Relaxed structures: P63/mmc TlInS2(0001) on Cmcm Ta3N5(001)

6 cells of TlInS2(0001) on 4 of Ta3N5(001), with [2-1-10] along [100]; the film is strained by +2.6% and +0.8% in the plane and −1.2% along its normal. The learned potential PET-MAD placed the film on the substrate, for up to three pairs of terminations. DFT then relaxed up to 6 Å on each side of the interface, with the rest of the substrate held and the rest of the film rigid, and the same atoms of each slab alone.

The interface (18 In, 100 N, 36 S, 60 Ta and 18 Tl atoms), relaxed in r2SCAN+rVV10:
232
Lattice="3.874 0 0 0 20.4808 0 0 0 60.48" pbc="T T F"
N 1.934 2.02 6.618
N 3.871 7.14 6.618
N 1.934 12.26 6.618
N 3.871 17.38 6.618
Ta 3.871 1.461 6.883
Ta 1.934 6.581 6.883
Ta 3.871 11.702 6.883
Ta 1.934 16.822 6.883
N 1.935 4.817 7.34
N 3.872 9.937 7.34
N 1.935 15.057 7.34
N 3.872 20.177 7.34
Ta 1.936 3.241 8.443
Ta 3.873 8.361 8.443
Ta 1.936 13.481 8.443
Ta 3.873 18.601 8.443
N 3.873 2.507 8.553
N 1.936 7.627 8.553
N 3.873 12.748 8.553
N 1.936 17.868 8.553
N 1.939 4.658 9.951
N 0.002 9.778 9.951
N 1.939 14.898 9.951
N 0.002 20.018 9.951
N 1.937 1.987 10.354
N 3.873 7.107 10.354
N 1.937 12.227 10.354
N 3.873 17.347 10.354
Ta 0.002 1.381 10.552
Ta 1.94 6.501 10.552
Ta 0.002 11.621 10.552
Ta 1.94 16.741 10.552
Ta 1.937 3.752 11.765
Ta 0 8.872 11.765
Ta 1.937 13.992 11.765
Ta 0 19.112 11.765
N 0 3.158 11.905
N 1.937 8.278 11.905
N 0 13.398 11.905
N 1.937 18.518 11.905
N 0 0.482 12.372
N 1.937 5.602 12.372
N 0 10.722 12.372
N 1.937 15.842 12.372
Ta 0 2.016 13.716
N 1.937 2.694 13.716
Ta 1.937 7.136 13.716
N 0 7.814 13.716
Ta 0 12.257 13.716
N 1.937 12.934 13.716
Ta 1.937 17.377 13.716
N 0 18.054 13.716
N 0 0.482 15.06
N 1.937 5.602 15.06
N 0 10.722 15.06
N 1.937 15.842 15.06
N 0 3.158 15.527
N 1.937 8.278 15.527
N 0 13.398 15.527
N 1.937 18.518 15.527
Ta 1.937 3.752 15.667
Ta 0 8.872 15.667
Ta 1.937 13.992 15.667
Ta 0 19.112 15.667
Ta 0 1.369 16.901
Ta 1.937 6.489 16.901
Ta 0 11.609 16.901
Ta 1.937 16.729 16.901
N 1.937 1.963 17.041
N 0 7.083 17.041
N 1.937 12.203 17.041
N 0 17.323 17.041
N 1.937 4.639 17.508
N 0 9.759 17.508
N 1.937 14.879 17.508
N 0 19.999 17.508
N 0 2.426 18.852
Ta 1.937 3.104 18.852
N 1.937 7.547 18.852
Ta 0 8.224 18.852
N 0 12.667 18.852
Ta 1.937 13.344 18.852
N 1.937 17.787 18.852
Ta 0 18.464 18.852
N 1.937 4.639 20.196
N 0 9.759 20.196
N 1.937 14.879 20.196
N 0 19.999 20.196
N 1.937 1.963 20.663
N 0 7.083 20.663
N 1.937 12.203 20.663
N 0 17.323 20.663
Ta 0 1.369 20.803
Ta 1.937 6.489 20.803
Ta 0 11.609 20.803
Ta 1.937 16.729 20.803
Ta 1.937 3.752 22.037
Ta 0 8.872 22.037
Ta 1.937 13.992 22.037
Ta 0 19.112 22.037
N 0 3.158 22.177
N 1.937 8.278 22.177
N 0 13.398 22.177
N 1.937 18.518 22.177
N 0 0.482 22.644
N 1.937 5.602 22.644
N 0 10.722 22.644
N 1.937 15.842 22.644
Ta 0 2.016 23.988
N 1.937 2.694 23.988
Ta 1.937 7.136 23.988
N 0 7.814 23.988
Ta 0 12.257 23.988
N 1.937 12.934 23.988
Ta 1.937 17.377 23.988
N 0 18.054 23.988
N 0 0.482 25.332
N 1.937 5.602 25.332
N 0 10.722 25.332
N 1.937 15.842 25.332
N 0 3.158 25.8
N 1.937 8.278 25.8
N 0 13.398 25.8
N 1.937 18.518 25.8
Ta 1.937 3.752 25.94
Ta 0 8.872 25.94
Ta 1.937 13.992 25.94
Ta 0 19.112 25.94
Ta 3.867 11.582 27.137
Ta 1.955 16.765 27.126
Ta 3.873 1.423 27.152
Ta 1.92 6.491 27.177
N 1.935 1.966 27.335
N 3.857 7.095 27.346
N 1.929 12.216 27.34
N 0.024 17.334 27.346
N 1.922 4.637 27.756
N 3.871 9.756 27.759
N 1.937 14.907 27.76
N 0.013 20.022 27.758
N 3.855 12.74 29.113
N 2 17.875 29.146
N 3.865 2.455 29.163
Ta 1.929 3.179 29.246
N 1.904 7.518 29.182
Ta 3.834 8.21 29.232
Ta 1.917 13.477 29.159
Ta 0.078 18.664 29.204
N 1.918 4.713 30.43
N 3.802 9.861 30.369
N 1.964 14.984 30.433
N 0.083 20.148 30.459
Ta 3.839 11.663 30.751
Ta 2.005 16.797 30.791
Ta 0.017 1.481 30.962
N 1.924 1.988 30.966
Ta 1.902 6.428 31.002
N 3.834 7.08 30.992
N 1.909 12.178 30.963
N 0.083 17.3 31.003
Tl 1.779 9.27 32.294
Tl 3.6 14.154 32.586
Tl 3.079 19.158 32.65
S 3.632 2.026 33.592
S 1.741 6.093 33.673
S 3.621 9.448 34.566
S 1.579 12.709 34.553
S 3.278 16.18 34.552
S 1.161 19.358 34.732
In 3.593 4.867 35.017
In 1.639 1.369 35.257
In 1.663 8.225 35.826
In 1.425 14.99 35.875
In 3.511 11.634 35.957
In 3.191 18.499 36.217
S 1.602 3.689 36.336
S 3.581 6.838 36.904
S 3.157 0.433 37.241
S 1.581 10.429 37.395
S 3.436 13.883 37.367
S 1.352 17.222 37.454
Tl 3.394 2.46 39.477
Tl 1.457 5.874 39.477
Tl 3.394 9.287 39.477
Tl 1.457 12.701 39.477
Tl 3.394 16.114 39.477
Tl 1.457 19.528 39.477
S 3.395 0.201 41.726
S 1.458 3.614 41.726
S 3.395 7.028 41.726
S 1.458 10.441 41.726
S 3.395 13.854 41.726
S 1.458 17.268 41.726
In 1.456 1.333 43.149
In 3.393 4.747 43.149
In 1.456 8.16 43.149
In 3.393 11.574 43.149
In 1.456 14.987 43.149
In 3.393 18.401 43.149
S 3.391 2.468 44.572
S 1.454 5.881 44.572
S 3.391 9.294 44.572
S 1.454 12.708 44.572
S 3.391 16.121 44.572
S 1.454 19.535 44.572
Tl 3.394 0.21 46.823
Tl 1.457 3.624 46.823
Tl 3.394 7.037 46.823
Tl 1.457 10.451 46.823
Tl 3.394 13.864 46.823
Tl 1.457 17.278 46.823
S 3.392 2.445 49.079
S 1.453 5.914 49.073
S 3.392 9.271 49.079
S 1.453 12.741 49.073
S 3.392 16.098 49.079
S 1.453 19.568 49.073
In 1.457 1.359 50.501
In 3.393 4.728 50.484
In 1.457 8.186 50.501
In 3.393 11.555 50.484
In 1.457 15.012 50.501
In 3.393 18.382 50.484
S 3.392 0.169 51.926
S 1.456 3.642 51.882
S 3.392 6.996 51.926
S 1.456 10.469 51.882
S 3.392 13.823 51.926
S 1.456 17.296 51.882
Tl 1.458 5.829 53.862
Tl 1.458 12.656 53.862
Tl 1.458 19.483 53.862

The strained slab of P63/mmc TlInS2(0001) alone (18 In, 36 S and 18 Tl atoms), relaxed in r2SCAN+rVV10:
72
Lattice="3.874 0 0 0 20.4808 0 0 0 34.56" pbc="T T F"
Tl 3.41 0.224 6.635
Tl 3.408 7.05 6.637
Tl 3.41 13.879 6.636
S 3.408 2.404 8.542
S 1.471 5.872 8.49
S 3.408 9.231 8.544
S 1.472 12.701 8.489
S 3.409 16.059 8.542
S 1.472 19.527 8.489
In 1.472 1.316 9.944
In 3.408 4.692 9.938
In 1.471 8.142 9.945
In 3.409 11.52 9.938
In 1.472 14.971 9.944
In 3.409 18.348 9.938
S 3.409 0.134 11.363
S 1.471 3.604 11.355
S 3.408 6.96 11.363
S 1.472 10.43 11.355
S 3.409 13.789 11.362
S 1.472 17.259 11.355
Tl 3.409 2.427 13.605
Tl 1.471 5.841 13.605
Tl 3.409 9.254 13.605
Tl 1.471 12.668 13.605
Tl 3.409 16.081 13.605
Tl 1.471 19.494 13.605
S 3.409 0.168 15.854
S 1.472 3.581 15.854
S 3.409 6.994 15.854
S 1.472 10.408 15.854
S 3.409 13.821 15.854
S 1.472 17.235 15.854
In 1.47 1.3 17.278
In 3.407 4.713 17.278
In 1.47 8.127 17.278
In 3.407 11.54 17.278
In 1.47 14.954 17.278
In 3.407 18.367 17.278
S 3.406 2.434 18.7
S 1.469 5.848 18.7
S 3.406 9.261 18.7
S 1.469 12.675 18.7
S 3.406 16.088 18.7
S 1.469 19.502 18.7
Tl 3.409 0.177 20.952
Tl 1.472 3.591 20.952
Tl 3.409 7.004 20.952
Tl 1.472 10.417 20.952
Tl 3.409 13.831 20.952
Tl 1.472 17.244 20.952
S 3.407 2.411 23.207
S 1.467 5.881 23.201
S 3.407 9.238 23.207
S 1.467 12.708 23.201
S 3.407 16.065 23.207
S 1.467 19.535 23.201
In 1.471 1.325 24.63
In 3.408 4.695 24.613
In 1.471 8.152 24.63
In 3.408 11.522 24.613
In 1.471 14.979 24.63
In 3.408 18.349 24.613
S 1.47 3.609 26.011
S 1.47 10.436 26.011
S 1.47 17.263 26.011
S 3.407 0.136 26.055
S 3.407 6.963 26.055
S 3.407 13.79 26.055
Tl 1.473 5.796 27.99
Tl 1.473 12.623 27.99
Tl 1.473 19.45 27.99
